Relaxed point defects in MgSe (F-43m)

Each is one defect in a periodic cell, named by the atoms that it adds and removes. Nearby atoms may have rearranged, and its site needn't be the most stable one. Unless it was free, the lattice is the bulk crystal's, which may come from another functional.

Cr in place of one Mg atom (CrMg26Se27, charge +4, atomic moments summing to 3.2 μB), relaxed in r2SCAN+rVV10:
54
Lattice="-8.8924 0 8.8924 0 8.8924 8.8924 -8.8924 8.8924 0" pbc="T T T"
Mg -2.981 2.986 0.065
Mg -5.907 5.906 0.051
Mg -2.996 0.066 3.005
Mg -5.925 2.974 2.961
Mg -0.064 2.995 2.997
Mg -8.846 5.904 2.989
Mg -5.917 8.85 2.982
Se -4.442 4.452 4.449
Se -7.422 7.419 4.454
Se -10.375 10.374 4.459
Mg -5.89 0.065 5.893
Mg -8.827 2.989 5.901
Mg -2.96 2.974 5.935
Mg -5.929 5.945 5.926
Mg -0.05 5.903 5.903
Mg -2.976 8.844 5.911
Mg -8.909 8.902 5.934
Mg -5.931 11.852 5.928
Se -7.412 4.462 7.409
Se -10.383 7.397 7.412
Se -4.448 7.416 7.414
Se -13.33 10.374 7.406
Se -7.411 10.356 7.423
Se -10.366 13.334 7.414
Mg -5.903 2.992 8.825
Mg -2.988 5.902 8.838
Mg -8.891 5.95 8.892
Mg -11.863 8.903 8.878
Mg -5.928 8.897 8.905
Mg -8.897 11.857 8.889
Cr -8.891 17.771 8.896
Se -16.426 10.27 10.252
Se -10.271 16.417 10.268
Se -10.371 4.462 10.375
Se -13.337 7.419 10.373
Se -7.396 7.392 10.378
Se -10.369 10.357 10.37
Se -4.452 10.372 10.378
Se -13.336 13.327 10.368
Se -7.416 13.331 10.374
Mg -8.877 8.897 11.844
Mg -11.857 5.945 11.855
Mg -11.861 11.852 11.853
Mg -14.81 14.815 11.867
Se -10.362 7.417 13.33
Se -13.337 10.363 13.343
Se -7.406 10.371 13.325
Se -16.3 13.33 13.342
Se -10.373 13.327 13.34
Se -13.338 16.297 13.337
Mg -11.869 14.819 14.809
Se -13.338 13.327 16.314
Se -10.248 10.263 16.425
Se -16.407 16.42 16.408

Cr in place of one Mg atom (CrMg26Se27, charge +2, atomic moments summing to 1.9 μB), relaxed in r2SCAN+rVV10:
54
Lattice="-8.8924 0 8.8924 0 8.8924 8.8924 -8.8924 8.8924 0" pbc="T T T"
Mg -3 3.005 0.078
Mg -5.886 5.889 0.074
Mg -3.001 0.08 3.003
Mg -5.925 2.97 2.968
Mg -0.075 3.006 3.001
Mg -8.819 5.884 3.01
Mg -2.971 5.929 2.974
Mg -5.891 8.827 3.002
Se -4.443 4.444 4.448
Se -7.418 7.422 4.458
Se -10.361 10.368 4.462
Mg -5.885 0.079 5.886
Mg -8.817 3 5.895
Mg -2.962 2.969 5.928
Mg -11.84 5.938 5.943
Mg -5.92 5.927 5.919
Mg -0.073 5.891 5.888
Mg -3.003 8.827 5.892
Mg -5.941 11.842 5.942
Mg -8.889 8.89 5.961
Se -7.418 4.468 7.416
Se -10.374 7.413 7.41
Se -4.46 7.423 7.417
Se -13.321 10.368 7.42
Se -7.41 10.376 7.411
Se -10.362 13.329 7.421
Mg -5.891 3.004 8.813
Mg -3.006 5.889 8.818
Mg -8.892 5.962 8.893
Mg -11.824 8.891 8.894
Mg -5.96 8.892 8.892
Mg -8.891 11.824 8.893
Cr -8.892 17.769 8.895
Se -16.422 10.264 10.252
Se -10.27 16.41 10.27
Se -10.368 4.469 10.369
Se -13.326 7.423 10.368
Se -7.411 7.414 10.374
Se -10.375 10.377 10.374
Se -4.462 10.369 10.365
Se -13.341 13.337 10.381
Se -7.419 13.328 10.366
Mg -5.943 5.941 11.841
Mg -8.894 8.892 11.824
Mg -11.845 11.84 11.845
Se -10.367 7.425 13.328
Se -13.34 10.385 13.339
Se -7.42 10.368 13.323
Se -16.295 13.34 13.338
Se -10.382 13.334 13.342
Se -13.336 16.295 13.337
Se -13.336 13.338 16.296
Se -10.253 10.26 16.427
Se -16.406 16.414 16.408

Cr in place of one Mg atom (CrMg26Se27, atomic moments summing to 3.3 μB), relaxed in r2SCAN+rVV10:
54
Lattice="-8.8924 0 8.8924 0 8.8924 8.8924 -8.8924 8.8924 0" pbc="T T T"
Mg -11.816 8.884 2.948
Mg -5.902 2.934 2.967
Mg -8.845 5.904 2.982
Mg -2.985 5.934 2.96
Mg -5.948 8.908 2.962
Se -4.442 4.435 4.45
Se -10.365 10.373 4.449
Se -7.394 7.411 4.461
Mg -8.886 2.996 5.914
Mg -11.861 5.941 5.929
Mg -5.903 5.932 5.937
Mg -0.042 5.906 5.913
Mg -8.884 8.89 5.933
Mg -11.875 11.824 5.932
Se -7.407 4.468 7.409
Se -10.379 7.422 7.413
Se -4.419 7.419 7.413
Se -13.37 10.363 7.425
Se -7.398 10.372 7.411
Se -10.382 13.301 7.405
Mg -11.839 2.98 8.878
Mg -5.948 2.976 8.904
Mg -8.892 5.941 8.893
Mg -11.868 8.889 8.899
Mg -5.912 8.891 8.89
Cr -0.009 8.885 8.892
Mg -8.889 11.838 8.895
Mg -11.833 14.811 8.878
Mg -5.95 14.813 8.907
Se -10.38 4.468 10.375
Se -13.363 7.418 10.374
Se -7.406 7.423 10.372
Se -16.334 10.396 10.39
Se -10.383 10.373 10.377
Se -4.411 10.366 10.363
Se -7.396 13.302 10.384
Se -13.335 13.355 10.373
Se -10.299 16.27 10.356
Mg -8.9 2.994 11.868
Mg -5.924 5.941 11.855
Mg -8.896 8.891 11.856
Mg -11.862 11.86 11.854
Se -10.388 7.413 13.327
Se -13.341 10.384 13.336
Se -7.415 10.375 13.34
Se -16.293 13.357 13.344
Se -10.385 13.357 13.33
Se -13.338 16.322 13.337
Mg -11.841 8.91 14.819
Mg -5.965 8.882 14.839
Mg -14.818 11.861 14.821
Se -10.349 10.4 16.282
Se -13.345 13.356 16.301
Se -16.377 16.273 16.324

Cr in place of one Mg atom (CrMg26Se27, charge -2, atomic moments summing to 3.4 μB), relaxed in r2SCAN+rVV10:
54
Lattice="-8.8924 0 8.8924 0 8.8924 8.8924 -8.8924 8.8924 0" pbc="T T T"
Mg -2.97 5.921 2.972
Se -7.408 7.403 4.45
Se -4.453 4.437 4.455
Se -10.377 10.376 4.451
Mg -5.936 5.922 5.937
Mg -8.889 8.89 5.92
Mg -11.865 11.843 5.936
Se -7.416 4.441 7.417
Se -10.377 7.411 7.411
Se -4.448 7.404 7.409
Se -13.345 10.367 7.418
Se -7.407 10.38 7.409
Se -10.382 13.332 7.407
Cr -8.85 0.082 8.846
Mg -8.897 5.921 8.898
Mg -11.868 8.885 8.901
Mg -5.917 8.891 8.891
Mg -14.839 11.836 8.916
Mg -8.893 11.864 8.895
Mg -11.824 14.85 8.911
Se -10.38 4.443 10.381
Se -13.343 7.4 10.382
Se -7.409 7.411 10.377
Se -16.267 10.401 10.42
Se -10.378 10.375 10.378
Se -4.448 10.377 10.378
Se -7.406 13.333 10.383
Se -13.33 13.35 10.362
Se -10.357 16.316 10.358
Mg -17.769 11.839 11.848
Mg -8.911 14.849 11.827
Mg -11.821 17.767 11.825
Mg -14.828 8.904 11.856
Mg -8.9 8.885 11.869
Mg -5.934 11.843 11.867
Mg -11.862 11.873 11.864
Mg -14.805 14.817 11.862
Se -10.382 7.4 13.343
Se -13.337 10.38 13.338
Se -7.416 10.367 13.344
Se -16.307 13.347 13.336
Se -10.362 13.35 13.332
Se -13.329 16.317 13.33
Mg -11.853 8.905 14.828
Mg -8.914 11.836 14.838
Mg -14.811 11.871 14.812
Mg -17.772 14.831 14.84
Mg -11.861 14.816 14.806
Mg -14.841 17.762 14.84
Se -10.419 10.403 16.265
Se -13.336 13.346 16.308
Se -16.284 16.274 16.284
Mg -11.845 11.84 17.77
Mg -14.839 14.831 17.773

Cr in place of one Mg atom (CrMg26Se27, charge -1, atomic moments summing to 3.8 μB), relaxed in r2SCAN+rVV10:
54
Lattice="-8.8924 0 8.8924 0 8.8924 8.8924 -8.8924 8.8924 0" pbc="T T T"
Mg -2.967 5.92 2.968
Se -7.408 7.407 4.449
Se -10.376 10.378 4.45
Se -4.452 4.441 4.453
Mg -5.936 5.925 5.936
Mg -8.892 8.89 5.921
Mg -11.854 11.852 5.935
Se -7.41 4.441 7.411
Se -10.374 7.408 7.414
Se -4.449 7.407 7.408
Se -13.336 10.374 7.411
Se -7.409 10.377 7.411
Se -10.376 13.34 7.408
Cr -8.883 0.055 8.877
Mg -8.894 5.91 8.897
Mg -11.867 8.886 8.898
Mg -5.919 8.89 8.894
Mg -14.832 11.837 8.914
Mg -8.893 11.865 8.894
Mg -11.829 14.847 8.911
Se -10.38 4.441 10.381
Se -13.339 7.403 10.382
Se -7.411 7.408 10.376
Se -16.27 10.402 10.406
Se -10.375 10.374 10.377
Se -4.449 10.378 10.378
Se -13.331 13.347 10.367
Se -7.408 13.34 10.377
Se -10.378 16.3 10.378
Mg -14.836 8.907 11.844
Mg -17.763 11.835 11.842
Mg -8.911 14.846 11.83
Mg -11.829 17.768 11.83
Mg -8.895 8.886 11.87
Mg -11.862 11.864 11.864
Mg -5.934 11.852 11.856
Mg -14.809 14.814 11.863
Se -10.381 7.403 13.34
Se -13.338 10.373 13.338
Se -7.408 10.374 13.338
Se -16.306 13.345 13.339
Se -10.366 13.347 13.333
Se -13.332 16.313 13.334
Mg -11.843 8.907 14.837
Mg -8.912 11.838 14.834
Mg -14.812 11.864 14.814
Mg -17.764 14.84 14.844
Mg -11.861 14.814 14.812
Mg -14.838 17.764 14.84
Se -10.407 10.404 16.268
Se -13.339 13.345 16.307
Se -16.286 16.29 16.286
Mg -11.841 11.836 17.765
Mg -14.843 14.841 17.765

Cr in place of one Mg atom (CrMg26Se27, charge +1, atomic moments summing to 2.6 μB), relaxed in r2SCAN+rVV10:
54
Lattice="-8.8924 0 8.8924 0 8.8924 8.8924 -8.8924 8.8924 0" pbc="T T T"
Mg -5.924 5.942 0.041
Mg -2.951 5.88 2.949
Mg -2.968 0.057 2.977
Mg -5.925 2.97 2.957
Mg -8.843 5.936 2.98
Mg -5.864 8.82 3.035
Mg -8.901 11.848 2.995
Se -4.442 4.432 4.449
Se -7.4 7.399 4.488
Se -10.361 10.37 4.472
Mg -5.922 0.058 5.917
Mg -11.852 5.946 5.934
Mg -5.935 5.879 5.948
Mg -0.044 5.943 5.918
Mg -3.028 8.828 5.858
Mg -11.85 11.862 5.941
Mg -5.941 11.866 5.94
Mg -8.884 8.887 5.961
Se -7.429 4.401 7.428
Se -10.37 7.405 7.42
Se -4.47 7.404 7.405
Se -13.324 10.369 7.423
Se -7.408 10.385 7.416
Se -10.364 13.349 7.419
Cr -8.903 0.107 8.891
Mg -8.891 5.922 8.893
Mg -2.966 5.942 8.853
Mg -11.836 8.887 8.9
Mg -5.945 8.889 8.888
Mg -14.798 11.847 8.887
Mg -8.889 11.853 8.895
Mg -2.991 11.855 8.892
Se -10.274 16.403 10.294
Se -10.355 4.401 10.356
Se -13.311 7.4 10.382
Se -7.415 7.407 10.365
Se -16.293 10.249 10.391
Se -10.375 10.386 10.37
Se -4.455 10.372 10.362
Se -7.413 13.347 10.371
Se -13.332 13.361 10.373
Mg -5.933 5.945 11.85
Mg -8.897 8.889 11.827
Mg -11.847 11.866 11.843
Se -10.381 7.403 13.301
Se -13.342 10.41 13.336
Se -7.42 10.374 13.315
Se -16.302 13.362 13.346
Se -10.38 13.362 13.328
Se -13.339 16.32 13.338
Mg -8.886 11.854 14.785
Se -10.391 10.269 16.277
Se -13.35 13.364 16.299
Se -16.397 16.41 16.395

Cr in place of one Mg atom (CrMg26Se27, charge +3, atomic moments summing to 2.5 μB), relaxed in r2SCAN+rVV10:
54
Lattice="-8.8924 0 8.8924 0 8.8924 8.8924 -8.8924 8.8924 0" pbc="T T T"
Mg -2.993 2.996 0.077
Mg -5.894 5.897 0.064
Mg -3.004 0.069 3.007
Mg -5.921 2.977 2.97
Mg -0.074 2.997 2.999
Mg -8.831 5.896 2.999
Mg -5.906 8.846 2.988
Se -4.443 4.455 4.449
Se -7.421 7.422 4.454
Se -10.371 10.368 4.461
Mg -5.887 0.068 5.886
Mg -8.817 2.996 5.895
Mg -2.966 2.973 5.927
Mg -11.853 5.926 5.931
Mg -5.923 5.945 5.924
Mg -0.063 5.897 5.895
Mg -2.985 8.845 5.906
Mg -5.939 11.856 5.941
Mg -8.905 8.899 5.95
Se -7.413 4.465 7.41
Se -10.38 7.392 7.407
Se -4.453 7.424 7.419
Se -13.325 10.368 7.411
Se -7.414 10.357 7.418
Se -10.366 13.328 7.417
Mg -5.897 2.996 8.815
Mg -2.998 5.896 8.826
Mg -8.891 5.954 8.893
Mg -11.839 8.899 8.879
Mg -5.944 8.9 8.908
Mg -8.891 11.854 8.894
Cr -8.893 17.768 8.895
Se -16.426 10.268 10.25
Se -10.272 16.413 10.269
Se -10.372 4.466 10.375
Se -13.332 7.422 10.367
Se -7.404 7.393 10.378
Se -10.37 10.357 10.368
Se -4.458 10.37 10.375
Se -13.338 13.328 10.372
Se -7.416 13.328 10.37
Mg -8.878 8.9 11.835
Mg -11.846 11.855 11.844
Mg -11.86 5.945 11.863
Mg -5.931 5.927 11.853
Se -10.363 7.424 13.331
Se -13.338 10.373 13.34
Se -7.411 10.369 13.324
Se -16.301 13.329 13.341
Se -10.376 13.325 13.337
Se -13.338 16.287 13.338
Se -13.338 13.326 16.305
Se -10.249 10.266 16.427
Se -16.407 16.415 16.408

Cr in place of one Mg atom (CrMg26Se27, charge +4, atomic moments summing to 3.3 μB), relaxed in HSE06:
54
Lattice="-8.8924 0 8.8924 0 8.8924 8.8924 -8.8924 8.8924 0" pbc="T T T"
Mg -2.982 2.984 0.071
Mg -5.905 5.906 0.055
Mg -2.999 0.073 3.01
Mg -5.922 2.97 2.958
Mg -0.071 2.995 3.004
Mg -8.84 5.902 2.991
Mg -5.916 8.846 2.983
Se -4.441 4.447 4.448
Se -7.422 7.417 4.456
Se -10.379 10.377 4.463
Mg -5.885 0.073 5.889
Mg -8.821 2.988 5.895
Mg -5.927 5.948 5.924
Mg -0.057 5.898 5.901
Mg -2.976 8.844 5.909
Mg -8.908 8.9 5.921
Mg -11.855 11.863 5.939
Se -7.407 4.46 7.408
Se -10.388 7.398 7.423
Se -4.445 7.411 7.413
Se -13.332 10.376 7.407
Se -7.418 10.354 7.428
Se -10.369 13.332 7.412
Mg -5.899 2.991 8.823
Mg -2.989 5.897 8.836
Mg -8.891 5.948 8.893
Mg -11.866 8.908 8.876
Mg -5.923 8.902 8.907
Mg -8.899 11.867 8.887
Cr -8.889 17.768 8.898
Se -16.426 10.273 10.255
Se -10.275 16.417 10.273
Se -10.372 4.461 10.375
Se -13.337 7.418 10.376
Se -7.39 7.387 10.37
Se -10.37 10.356 10.374
Se -4.449 10.372 10.376
Se -13.339 13.329 10.366
Se -7.415 13.328 10.377
Mg -8.877 8.899 11.848
Mg -11.859 5.945 11.854
Mg -11.861 11.86 11.854
Mg -14.811 14.814 11.872
Se -10.363 7.412 13.326
Se -13.338 10.361 13.343
Se -7.402 10.371 13.319
Se -16.304 13.33 13.342
Se -10.372 13.327 13.342
Se -13.34 16.3 13.337
Mg -14.824 11.858 14.812
Mg -11.866 14.821 14.8
Se -13.337 13.328 16.319
Se -10.247 10.264 16.424
Se -16.404 16.418 16.403

Cr in place of one Mg atom (CrMg26Se27, charge -2, atomic moments summing to 3.5 μB), relaxed in HSE06:
54
Lattice="-8.8924 0 8.8924 0 8.8924 8.8924 -8.8924 8.8924 0" pbc="T T T"
Mg -2.97 5.922 2.971
Se -4.453 4.437 4.454
Se -7.408 7.404 4.451
Se -10.377 10.377 4.452
Mg -5.935 5.922 5.936
Mg -8.889 8.89 5.922
Mg -11.864 11.844 5.935
Se -7.414 4.441 7.415
Se -10.376 7.411 7.412
Se -4.45 7.404 7.408
Se -13.345 10.369 7.416
Se -7.408 10.379 7.409
Se -10.381 13.331 7.407
Cr -8.849 0.073 8.851
Mg -8.896 5.92 8.897
Mg -11.867 8.886 8.9
Mg -5.919 8.891 8.891
Mg -14.836 11.839 8.918
Mg -8.893 11.862 8.895
Mg -11.826 14.849 8.911
Se -10.38 4.444 10.381
Se -13.341 7.401 10.383
Se -7.411 7.411 10.376
Se -16.26 10.412 10.428
Se -10.377 10.374 10.377
Se -4.449 10.377 10.378
Se -7.406 13.331 10.382
Se -13.329 13.351 10.365
Se -10.369 16.306 10.37
Mg -8.911 14.848 11.829
Mg -11.824 17.767 11.827
Mg -14.828 8.905 11.856
Mg -8.899 8.886 11.868
Mg -17.769 11.844 11.851
Mg -5.934 11.844 11.865
Mg -11.862 11.871 11.863
Mg -14.808 14.817 11.861
Se -10.382 7.401 13.341
Se -13.337 10.379 13.338
Se -7.415 10.369 13.344
Se -16.304 13.346 13.338
Se -10.366 13.351 13.33
Se -13.328 16.313 13.329
Mg -11.853 8.906 14.829
Mg -8.917 11.839 14.836
Mg -14.812 11.868 14.813
Mg -17.772 14.83 14.837
Mg -11.861 14.816 14.809
Mg -14.838 17.759 14.838
Se -10.424 10.411 16.262
Se -13.338 13.346 16.306
Se -16.274 16.264 16.274
Mg -11.848 11.844 17.769
Mg -14.836 14.829 17.773

V in place of one Mg atom (Mg26Se27V, charge +1, atomic moments summing to 1.8 μB), loosely relaxed in r2SCAN+rVV10:
54
Lattice="-8.8924 0 8.8924 0 8.8924 8.8924 -8.8924 8.8924 0" pbc="T T T"
Mg -2.977 2.981 0.041
Mg -5.903 5.906 0.04
Mg -2.984 0.044 2.985
Mg -5.925 2.969 2.967
Mg -0.039 2.984 2.979
Mg -8.854 5.905 2.99
Mg -2.968 5.929 2.97
Mg -5.91 8.861 2.983
Se -4.444 4.448 4.447
Se -7.413 7.418 4.453
Se -10.368 10.374 4.456
Mg -5.906 0.044 5.907
Mg -8.854 2.98 5.916
Mg -2.963 2.968 5.927
Mg -11.848 5.934 5.936
Mg -5.923 5.928 5.924
Mg -0.038 5.909 5.905
Mg -8.89 8.892 5.945
Mg -2.981 8.862 5.913
Mg -5.935 11.85 5.936
Se -7.414 4.461 7.412
Se -10.374 7.413 7.41
Se -4.454 7.419 7.413
Se -13.327 10.374 7.415
Se -7.41 10.377 7.411
Se -10.368 13.334 7.416
Mg -5.913 2.982 8.851
Mg -8.892 5.947 8.892
Mg -2.988 5.907 8.853
Mg -11.839 8.892 8.893
Mg -5.945 8.893 8.892
Mg -8.891 11.84 8.893
V -8.889 17.765 8.896
Se -16.359 10.323 10.316
Se -10.328 16.35 10.328
Se -10.371 4.462 10.372
Se -13.331 7.419 10.372
Se -7.411 7.414 10.374
Se -10.374 10.377 10.374
Se -4.456 10.374 10.37
Se -13.342 13.337 10.378
Se -7.414 13.334 10.371
Mg -5.936 5.936 11.848
Mg -8.893 8.893 11.84
Mg -11.85 11.849 11.85
Se -10.372 7.421 13.332
Se -13.338 10.383 13.34
Se -7.416 10.374 13.329
Se -16.298 13.339 13.336
Se -10.379 13.335 13.342
Se -13.337 16.299 13.338
Se -13.334 13.337 16.299
Se -16.347 16.352 16.349
Se -10.314 10.318 16.365

V in place of one Mg atom (Mg26Se27V, charge -1, atomic moments summing to 2.9 μB), loosely relaxed in r2SCAN+rVV10:
54
Lattice="-8.8924 0 8.8924 0 8.8924 8.8924 -8.8924 8.8924 0" pbc="T T T"
Mg -2.907 2.903 0.007
V -0.155 0.247 0.126
Mg -2.919 0.019 2.925
Mg -8.897 11.795 2.916
Mg -2.954 5.899 2.953
Mg -5.892 8.86 2.98
Se -4.446 4.434 4.449
Se -7.397 7.391 4.462
Se -10.373 10.376 4.472
Mg -5.932 5.898 5.942
Mg -8.884 8.887 5.924
Mg -11.848 11.853 5.939
Se -7.409 4.409 7.413
Se -10.367 7.403 7.407
Se -4.449 7.394 7.401
Se -13.33 10.366 7.406
Se -7.405 10.377 7.407
Se -10.365 13.343 7.404
Mg -8.885 5.912 8.887
Mg -11.859 8.878 8.895
Mg -5.919 8.888 8.885
Mg -14.793 11.839 8.919
Mg -8.888 11.864 8.892
Mg -11.825 14.836 8.9
Se -10.363 4.449 10.367
Se -13.324 7.383 10.373
Se -7.404 7.405 10.365
Se -10.372 10.371 10.372
Se -4.464 10.374 10.373
Se -7.401 13.343 10.368
Se -13.324 13.355 10.378
Se -10.382 16.28 10.395
Se -16.19 10.384 10.453
Mg -5.93 11.853 11.845
Mg -8.891 14.835 11.834
Mg -8.892 8.879 11.859
Mg -11.858 11.855 11.861
Mg -14.817 14.816 11.874
Se -10.371 7.381 13.32
Se -13.344 10.383 13.34
Se -7.4 10.367 13.325
Se -16.323 13.34 13.334
Se -10.38 13.361 13.323
Se -13.333 16.324 13.334
Mg -11.87 8.863 14.775
Mg -14.815 11.879 14.818
Mg -8.907 11.851 14.779
Mg -11.877 14.816 14.821
Mg -17.742 14.865 14.86
Mg -14.854 17.748 14.853
Se -10.455 10.406 16.162
Se -13.335 13.34 16.33
Se -16.378 16.393 16.373
Mg -14.863 14.868 17.743

V in place of one Mg atom (Mg26Se27V, charge -3, atomic moments summing to 3 μB), relaxed in r2SCAN+rVV10:
54
Lattice="-8.8924 0 8.8924 0 8.8924 8.8924 -8.8924 8.8924 0" pbc="T T T"
Mg -3.055 6.042 3.054
Mg -5.68 8.663 3.212
Se -4.447 4.387 4.445
Se -7.521 7.378 4.473
Se -10.397 10.388 4.45
Mg -3.211 8.665 5.684
Mg -5.836 6.044 5.838
Mg -8.917 8.914 5.914
Mg -11.844 11.862 5.942
Mg -8.835 2.791 6.171
Se -7.378 4.561 7.382
Se -10.393 7.426 7.391
Se -13.335 10.388 7.389
Se -7.41 10.392 7.408
Se -10.369 13.372 7.416
Se -4.476 7.382 7.522
Mg -6.173 2.788 8.839
V -8.889 0.646 8.892
Mg -8.891 5.959 8.893
Mg -11.869 8.915 8.868
Mg -5.916 8.917 8.918
Mg -8.893 11.88 8.892
Mg -11.606 2.786 8.95
Mg -11.823 14.862 8.979
Se -13.31 7.379 10.263
Se -13.381 13.293 10.293
Se -10.296 16.406 10.296
Se -10.402 4.56 10.406
Se -7.392 7.427 10.394
Se -10.376 10.392 10.376
Se -4.448 10.387 10.398
Se -7.417 13.371 10.367
Se -16.027 10.219 10.654
Mg -8.945 2.792 11.617
Mg -5.942 11.86 11.842
Mg -8.98 14.86 11.822
Mg -11.809 17.754 11.811
Mg -8.868 8.916 11.871
Mg -11.859 11.936 11.86
Mg -14.818 14.745 11.859
Se -10.266 7.382 13.31
Se -7.386 10.387 13.335
Se -13.338 10.527 13.34
Se -16.382 13.296 13.299
Se -13.337 16.275 13.339
Se -10.294 13.292 13.382
Mg -14.816 11.937 14.82
Mg -11.858 14.743 14.82
Mg -17.699 14.864 14.855
Mg -14.865 17.755 14.867
Se -10.645 10.219 16.026
Se -13.293 13.291 16.386
Se -16.38 16.407 16.381
Mg -14.854 14.861 17.697

V in place of one Mg atom (Mg26Se27V, charge -2, atomic moments summing to 3.2 μB), loosely relaxed in r2SCAN+rVV10:
54
Lattice="-8.8924 0 8.8924 0 8.8924 8.8924 -8.8924 8.8924 0" pbc="T T T"
Mg -2.888 2.867 0.02
Mg -8.91 11.765 2.897
Mg -5.886 8.848 3.006
Se -4.443 4.446 4.443
Se -7.41 7.376 4.457
Se -10.387 10.37 4.478
Mg -5.944 5.904 5.944
Mg -8.883 8.884 5.916
Mg -3.006 8.851 5.886
Mg -11.843 11.865 5.94
Se -7.419 4.457 7.421
Se -10.38 7.411 7.403
Se -4.459 7.378 7.41
Se -13.309 10.374 7.398
Se -7.407 10.376 7.408
Se -10.372 13.354 7.412
V -8.891 0.369 8.9
Mg -8.891 5.938 8.892
Mg -11.867 8.887 8.897
Mg -5.915 8.885 8.886
Mg -14.89 11.766 8.876
Mg -8.89 11.874 8.892
Mg -11.815 14.858 8.942
Se -13.354 13.329 10.34
Se -10.323 16.365 10.322
Se -10.361 4.458 10.364
Se -13.325 7.379 10.372
Se -7.405 7.413 10.381
Se -10.376 10.378 10.375
Se -4.475 10.37 10.388
Se -7.412 13.355 10.373
Se -16.152 10.377 10.525
Mg -11.836 5.908 11.837
Mg -5.939 11.866 11.843
Mg -8.944 14.858 11.815
Mg -11.8 17.776 11.803
Mg -8.899 8.888 11.869
Mg -11.863 11.88 11.862
Mg -14.813 14.797 11.869
Se -10.373 7.379 13.326
Se -13.338 10.389 13.337
Se -7.397 10.373 13.308
Se -16.337 13.328 13.327
Se -13.342 16.32 13.341
Se -10.342 13.326 13.353
Mg -14.812 11.88 14.815
Mg -11.868 14.795 14.812
Mg -8.875 11.766 14.89
Mg -17.736 14.861 14.865
Mg -14.88 17.78 14.879
Se -10.516 10.369 16.155
Se -13.322 13.325 16.341
Se -16.357 16.367 16.358
Mg -14.862 14.859 17.735

V in place of one Mg atom (Mg26Se27V, atomic moments summing to 2.5 μB), relaxed in r2SCAN+rVV10:
54
Lattice="-8.8924 0 8.8924 0 8.8924 8.8924 -8.8924 8.8924 0" pbc="T T T"
Mg -5.936 5.946 0.012
Mg -5.926 2.962 2.963
Mg -8.88 5.944 2.959
Mg -2.95 5.897 2.955
Mg -11.847 8.893 2.961
Mg -5.894 8.852 3
Mg -8.878 11.848 2.984
Se -4.444 4.44 4.448
Se -7.404 7.398 4.471
Se -10.372 10.373 4.455
Mg -5.933 0.001 5.935
Mg -11.856 5.934 5.929
Mg -5.936 5.897 5.943
Mg -8.889 8.891 5.937
Mg -3.003 8.857 5.888
Mg -11.852 11.857 5.933
Mg -5.931 11.863 5.932
Se -7.421 4.414 7.422
Se -10.371 7.408 7.415
Se -4.462 7.401 7.409
Se -13.332 10.372 7.412
Se -7.411 10.382 7.413
Se -10.373 13.346 7.411
V -8.905 0.103 8.881
Mg -8.892 5.918 8.892
Mg -2.952 5.946 8.89
Mg -11.85 8.891 8.896
Mg -5.933 8.891 8.89
Mg -14.802 11.847 8.906
Mg -8.891 11.865 8.894
Mg -2.989 11.858 8.881
Se -10.362 4.414 10.364
Se -13.316 7.399 10.38
Se -7.414 7.408 10.37
Se -16.25 10.349 10.428
Se -10.373 10.382 10.372
Se -4.449 10.371 10.373
Se -7.407 13.341 10.378
Se -13.331 13.354 10.377
Se -10.341 16.331 10.354
Mg -8.895 8.891 11.849
Mg -5.928 5.933 11.856
Mg -11.854 11.862 11.853
Se -10.376 7.401 13.32
Se -13.342 10.393 13.336
Se -7.41 10.371 13.332
Se -16.299 13.355 13.347
Se -10.38 13.358 13.327
Se -13.339 16.308 13.338
Mg -8.895 5.947 14.832
Mg -8.902 11.858 14.792
Se -10.44 10.375 16.234
Se -13.35 13.358 16.299
Se -16.324 16.332 16.335

V in place of one Mg atom (Mg26Se27V, charge +2, atomic moments summing to 1 μB), loosely relaxed in r2SCAN+rVV10:
54
Lattice="-8.8924 0 8.8924 0 8.8924 8.8924 -8.8924 8.8924 0" pbc="T T T"
Mg -3.003 3.017 0.076
Mg -5.882 5.876 0.075
Mg -3.007 0.075 3.018
Mg -5.925 2.968 2.967
Mg -0.063 3.006 3.002
Mg -8.833 5.891 3.004
Mg -2.972 5.929 2.972
Mg -5.885 8.826 3.018
Se -4.444 4.443 4.448
Se -7.422 7.418 4.458
Se -10.357 10.371 4.461
Mg -5.884 0.075 5.874
Mg -8.829 3.003 5.892
Mg -2.963 2.967 5.927
Mg -11.842 5.94 5.944
Mg -5.919 5.928 5.92
Mg -0.06 5.894 5.89
Mg -3.007 8.826 5.876
Mg -5.94 11.844 5.943
Mg -8.889 8.89 5.962
Se -7.422 4.466 7.411
Se -10.375 7.413 7.411
Se -4.453 7.424 7.418
Se -13.33 10.365 7.422
Se -7.409 10.377 7.411
Se -10.358 13.328 7.415
Mg -5.888 3.017 8.817
Mg -3.01 5.876 8.817
Mg -8.892 5.96 8.893
Mg -11.825 8.89 8.895
Mg -5.958 8.891 8.891
Mg -8.891 11.825 8.893
V -8.89 17.771 8.895
Se -16.376 10.259 10.251
Se -10.319 16.417 10.259
Se -10.363 4.467 10.374
Se -13.332 7.424 10.368
Se -7.41 7.413 10.374
Se -10.375 10.377 10.373
Se -4.454 10.366 10.363
Se -13.34 13.339 10.384
Se -7.424 13.328 10.371
Mg -5.941 5.942 11.841
Mg -8.894 8.891 11.823
Mg -11.844 11.843 11.842
Se -10.363 7.42 13.327
Se -13.339 10.392 13.339
Se -7.426 10.371 13.324
Se -16.292 13.341 13.338
Se -10.385 13.338 13.34
Se -13.337 16.291 13.338
Se -13.336 13.339 16.293
Se -10.299 10.254 16.431
Se -16.359 16.417 16.418
